Relaxed surfaces of Ca2Nb3O8 (C2/m)

Miller indices refer to the conventional cell with roughly a = 11.6 Å, b = 6.2 Å, c = 5.2 Å, beta = 111.6°. A slab's termination, or an adsorbate's site, needn't be the most stable one. Unless it was free, the lattice is the bulk crystal's, which may come from another functional.

A (110) slab with H added as an adsorbate (8 Ca, 1 H, 12 Nb and 32 O atoms, net moment 1 μB), relaxed in r2SCAN with the first 18 atoms held:
53
Lattice="6.9338 0 0 -2.3595 9.3697 0 0 0 24.4219" pbc="T T F"
O -0.711 4.289 6.243
O 1.577 8.975 6.243
O 2.306 3.671 6.473
O 4.594 8.355 6.474
Ca 3.627 1.805 6.914
Ca -1.02 6.488 6.914
Nb 0.454 3.172 7.042
Nb 2.741 7.856 7.042
O 1.508 1.32 7.663
O 5.813 1.76 7.72
O 3.795 6.004 7.663
O 1.166 6.446 7.72
Nb 6.843 0.128 8.133
Nb 2.196 4.813 8.134
O 3.273 3.161 8.953
O 0.645 3.68 8.984
O -1.373 7.845 8.954
O 2.934 8.364 8.982
Ca 5.494 2.989 9.783
Nb 4.148 6.711 9.841
Ca 0.805 7.648 9.81
Nb 1.905 2.044 9.856
O 0.183 1.135 10.036
O 2.427 5.81 10.054
O 3.106 0.493 10.269
O 5.411 5.198 10.279
O 4.162 7.626 11.615
O 1.846 2.858 11.711
O 4.902 2.246 11.88
O 0.094 6.943 11.896
Ca 6.517 0.424 12.116
Nb 3.165 1.375 12.076
Ca 1.684 5.074 12.119
Nb 5.242 6.02 12.116
O 2.018 9.046 12.882
O 1.773 0.245 12.977
O -0.416 4.506 12.995
O 3.916 4.902 13.048
Nb 0.481 7.959 13.716
Nb 5.242 3.185 13.83
O 6.215 1.503 14.232
O 1.346 6.282 14.213
O -1.361 6.924 14.206
O 3.609 1.993 14.254
H 4.977 7.542 14.682
Nb 4.65 0.081 14.841
Ca 1.518 1.652 15.002
Nb 0.058 4.805 15.035
Ca 3.344 5.702 15.222
O 0.44 9.05 15.433
O 5.076 4.239 15.492
O 3.42 8.156 15.46
O 1.467 3.89 15.778

A (110) slab with H added as an adsorbate (8 Ca, 1 H, 12 Nb and 32 O atoms, net moment 1 μB), relaxed in r2SCAN with the first 18 atoms held:
53
Lattice="6.9338 0 0 -2.3595 9.3697 0 0 0 24.4219" pbc="T T F"
O -0.711 4.289 6.243
O 1.577 8.975 6.243
O 2.306 3.671 6.473
O 4.594 8.355 6.474
Ca 3.627 1.805 6.914
Ca -1.02 6.488 6.914
Nb 0.454 3.172 7.042
Nb 2.741 7.856 7.042
O 1.508 1.32 7.663
O 5.813 1.76 7.72
O 3.795 6.004 7.663
O 1.166 6.446 7.72
Nb 6.843 0.128 8.133
Nb 2.196 4.813 8.134
O 3.273 3.161 8.953
O 0.645 3.68 8.984
O -1.373 7.845 8.954
O 2.934 8.364 8.982
Ca 5.464 2.99 9.751
Nb 4.161 6.726 9.836
Ca 0.82 7.653 9.777
Nb 1.885 2.009 9.861
O 0.122 1.109 10.038
O 2.444 5.835 10.069
O 3.092 0.458 10.237
O 5.433 5.216 10.249
O 4.268 7.654 11.638
O 1.72 2.859 11.744
O 4.8 2.349 11.846
O 0.157 6.921 11.917
Ca 6.215 0.502 12.034
Nb 3.035 1.43 12.058
Ca 1.718 5.044 12.105
Nb 5.323 5.998 12.083
H -1.08 8.727 12.097
O -0.83 9.359 12.799
O -0.392 4.382 12.974
O 3.921 4.948 12.979
O 1.873 9.068 12.951
Nb 4.974 3.231 13.773
Nb 0.47 7.803 13.827
O 6.011 1.594 14.168
O 3.376 2.067 14.284
O 1.442 6.204 14.264
O -1.19 6.711 14.3
Nb 4.453 0.207 14.884
Nb -0.215 4.826 14.924
Ca 1.242 1.563 14.991
Ca 3.627 6.29 15.042
O 0.216 9.065 15.36
O 4.864 4.382 15.458
O 0.917 3.686 15.742
O 3.271 8.5 15.728

A (110) slab with H added as an adsorbate (8 Ca, 1 H, 12 Nb and 32 O atoms, net moment 1 μB), relaxed in r2SCAN with the first 18 atoms held:
53
Lattice="6.9338 0 0 -2.3595 9.3697 0 0 0 24.4219" pbc="T T F"
O -0.711 4.289 6.243
O 1.577 8.975 6.243
O 2.306 3.671 6.473
O 4.594 8.355 6.474
Ca 3.627 1.805 6.914
Ca -1.02 6.488 6.914
Nb 0.454 3.172 7.042
Nb 2.741 7.856 7.042
O 1.508 1.32 7.663
O 5.813 1.76 7.72
O 3.795 6.004 7.663
O 1.166 6.446 7.72
Nb 6.843 0.128 8.133
Nb 2.196 4.813 8.134
O 3.273 3.161 8.953
O 0.645 3.68 8.984
O -1.373 7.845 8.954
O 2.934 8.364 8.982
Ca 5.473 2.963 9.796
Nb 4.169 6.724 9.838
Ca 0.831 7.68 9.782
Nb 1.885 2.029 9.85
O 2.445 5.82 10.046
O 0.165 1.119 10.056
O 3.141 0.513 10.261
O 5.388 5.18 10.254
O 1.877 2.913 11.657
O 4.126 7.573 11.667
O 4.83 2.251 11.889
O 0.16 6.975 11.877
Nb 3.066 1.364 12.109
Ca 1.783 5.106 12.124
Nb 5.372 6.05 12.068
Ca 6.397 0.405 12.158
O -0.325 4.403 12.944
O 1.67 0.238 12.983
O 3.99 4.926 12.962
O 1.911 9.118 13.055
Nb 5.045 3.264 13.776
Nb 0.41 7.956 13.786
O 3.42 2.139 14.128
O 1.45 6.337 14.202
O -1.179 6.791 14.21
O 6.091 1.611 14.279
Nb -0.108 4.9 14.883
Ca 3.638 6.238 15.002
Nb 4.672 0.3 15.087
Ca 1.431 1.597 15.092
O 4.971 4.433 15.423
O 0.388 9.036 15.409
O 1.074 3.8 15.663
O 3.417 8.409 15.701
H 4.409 1.393 16.506

A (110) slab with H added as an adsorbate (8 Ca, 1 H, 12 Nb and 32 O atoms, net moment 1 μB), relaxed in r2SCAN with the first 18 atoms held:
53
Lattice="6.9338 0 0 -2.3595 9.3697 0 0 0 24.4219" pbc="T T F"
O -0.711 4.289 6.243
O 1.577 8.975 6.243
O 2.306 3.671 6.473
O 4.594 8.355 6.474
Ca 3.627 1.805 6.914
Ca -1.02 6.488 6.914
Nb 0.454 3.172 7.042
Nb 2.741 7.856 7.042
O 1.508 1.32 7.663
O 5.813 1.76 7.72
O 3.795 6.004 7.663
O 1.166 6.446 7.72
Nb 6.843 0.128 8.133
Nb 2.196 4.813 8.134
O 3.273 3.161 8.953
O 0.645 3.68 8.984
O -1.373 7.845 8.954
O 2.934 8.364 8.982
Nb 1.89 2.035 9.847
Ca 5.477 2.965 9.798
Nb 4.168 6.723 9.84
Ca 0.831 7.652 9.791
O 0.163 1.129 10.045
O 2.449 5.811 10.051
O 5.388 5.172 10.235
O 3.1 0.487 10.261
O 1.843 2.867 11.678
O 4.171 7.58 11.664
O 4.784 2.266 11.888
O 0.176 6.924 11.875
Ca 6.425 0.429 12.129
Nb 3.087 1.346 12.085
Ca 1.766 5.069 12.14
Nb 5.381 6.023 12.053
O -0.306 4.393 12.928
O 1.978 9.059 12.932
O 1.698 0.185 12.974
O 3.964 4.949 12.977
Nb 5.023 3.323 13.82
Nb 0.46 7.918 13.782
O 6.062 1.63 14.198
O -1.207 6.723 14.229
O 3.417 2.052 14.303
O 1.428 6.28 14.254
Nb 4.509 0.253 14.863
Nb -0.327 4.954 14.882
Ca 1.275 1.417 14.979
Ca 3.626 6.372 14.97
O 0.315 9.026 15.456
O 4.845 4.434 15.599
O 3.364 8.548 15.676
O 0.994 3.631 15.772
H 1.817 3.955 16.152

A (110) slab with H added as an adsorbate (8 Ca, 1 H, 12 Nb and 32 O atoms, net moment 1 μB), relaxed in r2SCAN with the first 18 atoms held:
53
Lattice="6.9338 0 0 -2.3595 9.3697 0 0 0 24.4219" pbc="T T F"
O -0.711 4.289 6.243
O 1.577 8.975 6.243
O 2.306 3.671 6.473
O 4.594 8.355 6.474
Ca 3.627 1.805 6.914
Ca -1.02 6.488 6.914
Nb 0.454 3.172 7.042
Nb 2.741 7.856 7.042
O 1.508 1.32 7.663
O 5.813 1.76 7.72
O 3.795 6.004 7.663
O 1.166 6.446 7.72
Nb 6.843 0.128 8.133
Nb 2.196 4.813 8.134
O 3.273 3.161 8.953
O 0.645 3.68 8.984
O -1.373 7.845 8.954
O 2.934 8.364 8.982
Nb 1.881 2.039 9.846
Ca 5.475 2.972 9.795
Nb 4.177 6.718 9.846
Ca 0.832 7.646 9.792
O 0.156 1.133 10.045
O 2.456 5.811 10.048
O 5.405 5.179 10.242
O 3.074 0.479 10.255
O 1.851 2.884 11.671
O 4.178 7.572 11.668
O 4.781 2.25 11.878
O 0.175 6.914 11.87
Ca 6.419 0.407 12.119
Nb 3.074 1.337 12.074
Ca 1.767 5.092 12.136
Nb 5.376 6.019 12.076
O -0.339 4.358 12.937
O 1.983 9.028 12.882
O 1.677 0.271 13.029
O 3.973 4.895 12.953
Nb 0.404 7.954 13.744
Nb 5.019 3.268 13.797
O 6.047 1.603 14.188
O 1.427 6.241 14.225
O 3.428 2.037 14.308
O -1.209 6.751 14.254
Nb 4.475 0.232 14.826
Nb -0.152 4.905 14.865
Ca 1.274 1.642 14.984
Ca 3.592 6.299 14.982
O 4.912 4.422 15.436
O 0.96 3.771 15.729
O 3.213 8.465 15.736
O 0.197 9.042 15.685
H 0.156 8.543 16.506

A (110) slab (8 Ca, 12 Nb and 32 O atoms), relaxed in r2SCAN with the first 18 atoms held:
52
Lattice="6.9338 0 0 -2.3595 9.3697 0 0 0 24.4219" pbc="T T F"
O -0.711 4.289 6.243
O 1.577 8.975 6.243
O 2.306 3.671 6.473
O 4.594 8.355 6.474
Ca 3.627 1.805 6.914
Ca -1.02 6.488 6.914
Nb 0.454 3.172 7.042
Nb 2.741 7.856 7.042
O 1.508 1.32 7.663
O 5.813 1.76 7.72
O 3.795 6.004 7.663
O 1.166 6.446 7.72
Nb 6.843 0.128 8.133
Nb 2.196 4.813 8.134
O 3.273 3.161 8.953
O 0.645 3.68 8.984
O -1.373 7.845 8.954
O 2.934 8.364 8.982
Nb 1.884 2.036 9.844
Ca 5.476 2.971 9.792
Nb 4.173 6.721 9.845
Ca 0.831 7.654 9.792
O 0.162 1.128 10.047
O 2.45 5.813 10.047
O 3.104 0.492 10.25
O 5.393 5.178 10.25
O 1.861 2.884 11.672
O 4.15 7.57 11.672
O 4.804 2.25 11.875
O 0.16 6.934 11.877
Ca 6.427 0.408 12.131
Nb 3.081 1.341 12.076
Ca 1.778 5.092 12.13
Nb 5.37 6.026 12.078
O -0.324 4.383 12.939
O 1.962 9.069 12.94
O 1.694 0.218 12.97
O 3.982 4.903 12.969
Nb 5.058 3.248 13.787
Nb 0.415 7.933 13.788
O 6.09 1.618 14.202
O 1.442 6.299 14.205
O 3.458 2.06 14.256
O -1.188 6.743 14.257
Nb 4.514 0.206 14.881
Nb -0.136 4.888 14.881
Ca 1.341 1.571 15.009
Ca 3.63 6.26 15.009
O 4.948 4.391 15.449
O 0.305 9.077 15.449
O 1.025 3.767 15.68
O 3.323 8.46 15.68
